Relaxed structures: In0.875Ga0.125As/In0.8125Al0.0625Ga0.125As0.875P0.125 on GaSb(001)

Each layer is strained to the substrate's lattice, and an alloy is one quasirandom cell.

Bulk In0.8125Al0.0625Ga0.125As0.875P0.125, strained in its (001) plane (1 Al, 14 As, 2 Ga, 13 In and 2 P atoms), relaxed in r2SCAN+rVV10:
32
Lattice="8.6394 0 0 0 8.6394 0 0 0 11.6609" pbc="T T T"
In 4.347 0.019 0.744
In 4.336 4.303 0.749
In 8.615 0.022 0.768
Ga 8.619 4.288 0.771
As 2.067 4.309 2.116
As 2.161 0.006 2.231
As 6.564 4.216 2.2
As 6.481 0.109 2.312
In 6.512 6.448 3.645
In 2.169 2.202 3.692
Ga 6.468 2.197 3.684
In 2.117 6.435 3.661
P 4.43 2.186 5.003
As 8.531 2.267 5.114
As 4.323 6.469 5.091
As 8.625 6.372 5.208
In 8.62 0.024 6.535
In 4.349 0.069 6.496
In 4.387 4.265 6.523
Al 8.57 4.298 6.565
As 2.066 4.299 7.871
P 6.579 4.313 7.914
As 2.162 0.013 8
As 6.485 0.003 8.043
In 6.523 2.24 9.437
In 6.514 6.395 9.436
In 2.123 2.201 9.46
In 2.126 6.431 9.458
As 4.328 2.176 10.886
As 4.336 6.464 10.916
As 8.635 2.262 11.009
As 8.62 6.371 11.041

A superlattice of the two layers (1 Al, 45 As, 7 Ga, 40 In and 3 P atoms), relaxed in r2SCAN:
96
Lattice="8.6394 0 0 0 8.6394 0 0 0 35.3409" pbc="T T T"
In 8.626 0.039 0.739
In 4.346 0.074 0.659
Ga 4.35 4.25 0.693
In 8.63 4.283 0.739
As 2.28 4.267 2.111
As 6.376 4.3 2.143
As 2.187 0.045 2.185
As 6.463 0.016 2.219
In 2.196 6.46 3.617
In 2.188 2.175 3.739
In 6.458 2.177 3.712
In 6.449 6.46 3.666
As 0.012 6.469 5.13
As 8.624 2.165 5.222
As 4.31 6.478 5.189
As 4.341 2.157 5.267
In 4.34 4.347 6.728
In 8.619 4.35 6.705
In 4.338 8.607 6.735
In 8.617 8.604 6.714
As 2.156 4.322 8.185
As 2.164 8.636 8.21
As 6.482 4.42 8.27
As 6.469 8.53 8.296
In 2.181 2.174 9.701
In 6.46 2.17 9.7
In 2.176 6.464 9.699
Ga 6.458 6.457 9.699
As 8.536 6.478 11.064
As 0.001 2.154 11.164
As 4.415 6.394 11.159
As 4.32 2.245 11.257
Ga 4.34 4.346 12.604
In 8.619 4.347 12.61
In 8.617 8.606 12.619
In 4.338 8.61 12.66
As 6.376 4.33 14.034
As 2.26 4.362 13.999
As 2.136 8.602 14.131
As 6.5 8.628 14.168
In 2.158 2.203 15.537
In 6.473 2.201 15.59
In 2.152 6.437 15.649
In 6.481 6.437 15.627
As 4.302 2.147 17.062
As 0.008 2.281 17.093
As 4.331 6.492 17.137
As 8.618 6.358 17.191
In 8.623 0.041 18.547
In 4.33 0.028 18.624
In 4.333 4.291 18.568
Ga 8.619 4.274 18.576
As 2.061 4.303 19.935
As 6.567 4.206 20.015
As 2.131 0.012 20.073
As 6.503 0.119 20.129
In 2.161 2.208 21.528
Ga 6.472 2.198 21.514
In 2.106 6.429 21.486
In 6.52 6.449 21.457
P 4.43 2.187 22.833
As 4.324 6.47 22.905
As 8.529 2.273 22.952
As 8.62 6.37 23.038
In 4.349 0.066 24.326
In 8.619 0.025 24.365
In 4.388 4.27 24.353
Al 8.567 4.302 24.4
As 2.061 4.302 25.706
P 6.582 4.315 25.75
As 2.16 0.014 25.833
As 6.485 0.003 25.875
In 2.115 2.203 27.298
In 6.529 2.241 27.272
In 2.119 6.433 27.296
In 6.52 6.396 27.273
As 4.33 2.19 28.71
As 4.336 6.458 28.739
As 8.633 2.256 28.865
As 8.618 6.381 28.896
In 4.353 0.021 30.204
In 4.338 4.307 30.249
In 8.608 0.023 30.315
Ga 8.619 4.292 30.28
As 2.071 4.315 31.623
As 2.203 0.009 31.724
As 6.562 4.224 31.713
As 6.434 0.11 31.831
In 2.217 2.202 33.188
Ga 6.426 2.21 33.198
In 2.171 6.444 33.164
In 6.474 6.447 33.174
As 8.544 2.161 34.527
P 4.425 2.287 34.592
As 0.007 6.485 34.644
As 4.32 6.361 34.697
